Relaxed structures: Fm-3m HfN(100) on P212121 BaSiO3(001)

10 cells of HfN(100) on 4 of BaSiO3(001), with [001] along [100]; the film is strained by +1.2% and −1.2% in the plane and +0.2% along its normal. The learned potential PET-MAD placed the film on the substrate, for up to three pairs of terminations. DFT then relaxed up to 6 Å on each side of the interface, with the rest of the substrate held and the rest of the film rigid, and the same atoms of each slab alone.

The interface (24 Ba, 60 Hf, 60 N, 72 O and 24 Si atoms), relaxed in r2SCAN+rVV10:
240
Lattice="4.5694 0 0 0 22.3061 0 0 0 44.8" pbc="T T F"
O 3.473 2.272 7.233
O 3.473 7.848 7.233
O 3.473 13.425 7.233
O 3.473 19.001 7.233
Ba 1.258 3.793 7.524
Ba 1.258 9.37 7.524
Ba 1.258 14.946 7.524
Ba 1.258 20.523 7.524
O 3.467 5.154 8.021
O 3.467 10.731 8.021
O 3.467 16.308 8.021
O 3.467 21.884 8.021
Si 3.771 1.128 8.29
Si 3.771 6.704 8.29
Si 3.771 12.281 8.29
Si 3.771 17.857 8.29
O 0.84 1.173 8.671
O 0.84 6.749 8.671
O 0.84 12.326 8.671
O 0.84 17.902 8.671
O 3.126 1.515 9.8
O 3.126 7.092 9.8
O 3.126 12.668 9.8
O 3.126 18.245 9.8
Si 1.502 1.656 10.118
Si 1.502 7.233 10.118
Si 1.502 12.809 10.118
Si 1.502 18.386 10.118
O 1.205 3.227 10.308
O 1.205 8.803 10.308
O 1.205 14.38 10.308
O 1.205 19.956 10.308
Ba 3.545 4.535 10.974
Ba 3.545 10.111 10.974
Ba 3.545 15.688 10.974
Ba 3.545 21.264 10.974
O 1.159 0.664 11.323
O 1.159 6.241 11.323
O 1.159 11.817 11.323
O 1.159 17.394 11.323
O 3.412 3.43 13.357
O 3.412 9.006 13.357
O 3.412 14.583 13.357
O 3.412 20.159 13.357
Ba 1.054 1.756 13.681
Ba 1.054 7.333 13.681
Ba 1.054 12.909 13.681
Ba 1.054 18.486 13.681
O 3.398 0.448 14.268
O 3.398 6.024 14.268
O 3.398 11.601 14.268
O 3.398 17.177 14.268
Si 3.098 4.471 14.531
Si 3.098 10.048 14.531
Si 3.098 15.624 14.531
Si 3.098 21.201 14.531
O 1.476 4.358 14.9
O 1.476 9.934 14.9
O 1.476 15.511 14.9
O 1.476 21.087 14.9
O 3.761 4.007 15.989
O 3.761 9.584 15.989
O 3.761 15.16 15.989
O 3.761 20.737 15.989
Si 0.814 3.893 16.358
Si 0.814 9.47 16.358
Si 0.814 15.046 16.358
Si 0.814 20.623 16.358
O 1.114 2.341 16.621
O 1.114 7.917 16.621
O 1.114 13.494 16.621
O 1.114 19.07 16.621
Ba 3.339 1.032 17.209
Ba 3.339 6.609 17.209
Ba 3.339 12.185 17.209
Ba 3.339 17.762 17.209
O 1.127 4.935 17.532
O 1.127 10.512 17.532
O 1.127 16.088 17.532
O 1.127 21.665 17.532
O 3.437 2.047 19.64
O 3.423 18.654 19.649
O 4.186 12.934 19.724
Ba 1.133 3.675 19.804
O 3.417 7.763 19.754
Ba 1.16 20.388 19.767
Ba 1.291 14.903 19.862
Ba 1.137 9.324 19.958
O 3.321 5.064 20.064
O 3.344 21.695 20.198
O 3.496 16.073 20.555
Si 3.673 0.869 20.692
Si 3.661 6.482 20.698
O 3.198 10.712 20.841
Si 3.742 17.637 20.833
O 0.69 6.385 21.148
Si 3.772 12.193 21.086
O 0.691 0.766 21.175
O 0.781 17.71 21.25
O 2.688 13.234 21.848
O 2.982 1.205 22.181
O 2.975 6.673 22.214
O 0.451 11.969 22.184
O 3.051 18.059 22.292
O 1.332 20.05 22.394
Si 1.371 1.442 22.538
O 1.109 3.013 22.484
Si 1.354 6.785 22.626
Si 1.465 18.466 22.575
O 1.093 8.356 22.819
Si 1.647 12.702 23.064
Ba 3.689 21.099 23.233
Ba 3.444 4.173 23.25
Ba 3.408 9.458 23.279
Ba 3.666 15.515 23.38
O 1.052 5.689 23.755
O 1.12 14.021 23.836
O 1 0.604 23.854
O 0.92 17.881 23.946
O 2.534 11.741 23.979
Hf 0.877 0.615 26.083
N 3.156 0.585 26.11
N 0.871 2.855 26.094
N 3.183 5.07 26.057
N 3.133 9.527 26.083
Hf 3.093 11.774 26.144
N 3.142 14.014 26.113
Hf 0.827 18.402 26.094
N 0.824 20.653 26.083
Hf 0.905 5.13 26.158
N 0.87 7.326 26.19
N 0.788 11.764 26.192
Hf 0.856 13.991 26.192
N 0.804 16.197 26.202
N 3.111 18.437 26.155
Hf 3.152 2.805 26.321
Hf 3.153 7.298 26.33
Hf 0.856 9.52 26.338
Hf 3.09 16.242 26.411
Hf 3.107 20.651 26.365
N 0.861 0.604 28.325
N 0.874 5.06 28.341
N 0.836 18.452 28.343
Hf 0.864 2.836 28.448
N 3.15 2.836 28.389
Hf 3.16 5.065 28.445
N 3.147 7.312 28.409
N 0.844 9.539 28.411
N 3.109 11.767 28.357
N 0.838 14 28.372
N 3.121 20.678 28.417
Hf 3.147 0.601 28.455
Hf 0.861 7.293 28.494
Hf 3.133 9.555 28.463
Hf 0.819 11.779 28.474
Hf 3.127 13.972 28.463
Hf 0.822 16.221 28.498
N 3.108 16.209 28.461
Hf 3.123 18.452 28.491
Hf 0.835 20.68 28.463
Hf 0.851 0.611 30.623
Hf 3.14 2.84 30.623
Hf 0.855 5.076 30.623
Hf 3.138 7.297 30.638
Hf 0.849 9.539 30.641
Hf 3.126 11.767 30.639
Hf 0.839 13.986 30.643
Hf 0.842 18.459 30.647
Hf 3.132 20.689 30.634
N 3.133 0.613 30.727
N 0.857 2.843 30.721
N 3.138 5.067 30.724
N 0.853 7.305 30.742
N 3.132 9.533 30.734
N 0.849 11.763 30.729
N 3.119 13.993 30.731
N 0.846 16.224 30.744
Hf 3.127 16.23 30.658
N 3.124 18.459 30.742
N 0.849 20.688 30.728
N 0.848 0.614 32.93
Hf 3.133 0.614 32.93
Hf 0.848 2.844 32.93
N 3.133 2.844 32.93
N 0.848 5.075 32.93
Hf 3.133 5.075 32.93
Hf 0.848 7.305 32.93
N 3.133 7.305 32.93
N 0.848 9.536 32.93
Hf 3.133 9.536 32.93
Hf 0.848 11.767 32.93
N 3.133 11.767 32.93
N 0.848 13.997 32.93
Hf 3.133 13.997 32.93
Hf 0.848 16.228 32.93
N 3.133 16.228 32.93
N 0.848 18.458 32.93
Hf 3.133 18.458 32.93
Hf 0.848 20.689 32.93
N 3.133 20.689 32.93
Hf 0.85 0.613 35.181
N 3.135 0.613 35.202
N 0.85 2.843 35.202
Hf 3.135 2.844 35.181
Hf 0.85 5.074 35.181
N 3.135 5.074 35.202
N 0.85 7.305 35.202
Hf 3.135 7.305 35.181
Hf 0.85 9.536 35.181
N 3.135 9.535 35.202
N 0.85 11.766 35.202
Hf 3.135 11.766 35.181
Hf 0.85 13.997 35.181
N 3.135 13.996 35.202
N 0.85 16.227 35.202
Hf 3.135 16.227 35.181
Hf 0.85 18.458 35.181
N 3.135 18.458 35.202
N 0.85 20.688 35.202
Hf 3.135 20.689 35.181
Hf 3.136 0.614 37.34
Hf 0.851 2.845 37.34
Hf 3.136 5.075 37.34
Hf 0.851 7.306 37.34
Hf 3.136 9.536 37.34
Hf 0.851 11.767 37.34
Hf 3.136 13.998 37.34
Hf 0.851 16.228 37.34
Hf 3.136 18.459 37.34
Hf 0.851 20.689 37.34
N 0.851 0.614 37.541
N 3.136 2.844 37.541
N 0.851 5.075 37.541
N 3.136 7.306 37.541
N 0.851 9.536 37.541
N 3.136 11.767 37.541
N 0.851 13.997 37.541
N 3.136 16.228 37.541
N 0.851 18.459 37.541
N 3.136 20.689 37.541

The strained slab of Fm-3m HfN(100) alone (60 Hf and 60 N atoms), relaxed in r2SCAN+rVV10:
120
Lattice="4.5694 0 0 0 22.3061 0 0 0 25.6" pbc="T T F"
N 3.139 0.601 7.103
N 0.854 2.832 7.103
N 3.139 5.063 7.103
N 0.854 7.293 7.103
N 3.139 9.524 7.103
N 0.854 11.754 7.103
N 3.139 13.985 7.103
N 0.854 16.216 7.103
N 3.139 18.446 7.103
N 0.854 20.677 7.103
Hf 0.854 0.601 7.289
Hf 3.139 2.832 7.289
Hf 0.854 5.063 7.289
Hf 3.139 7.293 7.289
Hf 0.854 9.524 7.289
Hf 3.139 11.755 7.289
Hf 0.854 13.985 7.289
Hf 3.139 16.216 7.289
Hf 0.854 18.446 7.289
Hf 3.139 20.677 7.289
N 0.854 0.602 9.385
N 3.139 2.832 9.385
N 0.854 5.063 9.385
N 3.139 7.293 9.385
N 0.854 9.524 9.385
N 3.139 11.755 9.385
N 0.854 13.985 9.385
N 3.139 16.216 9.385
N 0.854 18.446 9.385
N 3.139 20.677 9.385
Hf 3.139 0.602 9.471
Hf 0.854 2.832 9.471
Hf 3.139 5.063 9.471
Hf 0.854 7.293 9.471
Hf 3.139 9.524 9.471
Hf 0.854 11.755 9.471
Hf 3.139 13.985 9.471
Hf 0.854 16.216 9.471
Hf 3.139 18.446 9.471
Hf 0.854 20.677 9.471
Hf 0.855 0.602 11.627
Hf 3.139 2.833 11.627
Hf 0.855 5.063 11.627
Hf 3.139 7.294 11.627
Hf 0.855 9.525 11.627
Hf 3.139 11.755 11.627
Hf 0.855 13.986 11.627
Hf 3.139 16.216 11.627
Hf 0.855 18.447 11.627
Hf 3.139 20.678 11.627
N 3.139 0.602 11.729
N 0.855 2.833 11.729
N 3.139 5.063 11.729
N 0.854 7.294 11.729
N 3.139 9.524 11.729
N 0.855 11.755 11.729
N 3.139 13.986 11.729
N 0.855 16.216 11.729
N 3.139 18.447 11.729
N 0.855 20.678 11.729
N 0.855 0.602 13.924
Hf 3.139 0.602 13.924
Hf 0.855 2.833 13.924
N 3.139 2.833 13.924
N 0.855 5.064 13.924
Hf 3.139 5.064 13.924
Hf 0.855 7.294 13.924
N 3.139 7.294 13.924
N 0.855 9.525 13.924
Hf 3.139 9.525 13.924
Hf 0.855 11.755 13.924
N 3.139 11.755 13.924
N 0.855 13.986 13.924
Hf 3.139 13.986 13.924
Hf 0.855 16.216 13.924
N 3.139 16.216 13.924
N 0.855 18.447 13.924
Hf 3.139 18.447 13.924
Hf 0.855 20.678 13.924
N 3.139 20.678 13.924
Hf 0.856 0.602 16.175
N 3.141 0.602 16.196
N 0.857 2.832 16.196
Hf 3.141 2.832 16.175
Hf 0.856 5.063 16.175
N 3.141 5.063 16.196
N 0.857 7.293 16.196
Hf 3.141 7.294 16.175
Hf 0.856 9.524 16.175
N 3.141 9.524 16.196
N 0.857 11.755 16.196
Hf 3.141 11.755 16.175
Hf 0.856 13.985 16.175
N 3.141 13.985 16.196
N 0.857 16.216 16.196
Hf 3.141 16.216 16.175
Hf 0.856 18.447 16.175
N 3.141 18.447 16.196
N 0.857 20.677 16.196
Hf 3.141 20.677 16.175
Hf 3.143 0.603 18.334
Hf 0.858 2.833 18.334
Hf 3.143 5.064 18.334
Hf 0.858 7.295 18.334
Hf 3.143 9.525 18.334
Hf 0.858 11.756 18.334
Hf 3.143 13.986 18.334
Hf 0.858 16.217 18.334
Hf 3.143 18.448 18.334
Hf 0.858 20.678 18.334
N 0.857 0.603 18.535
N 3.142 2.833 18.535
N 0.857 5.064 18.535
N 3.142 7.294 18.535
N 0.857 9.525 18.535
N 3.142 11.755 18.535
N 0.857 13.986 18.535
N 3.142 16.217 18.535
N 0.857 18.447 18.535
N 3.142 20.678 18.535
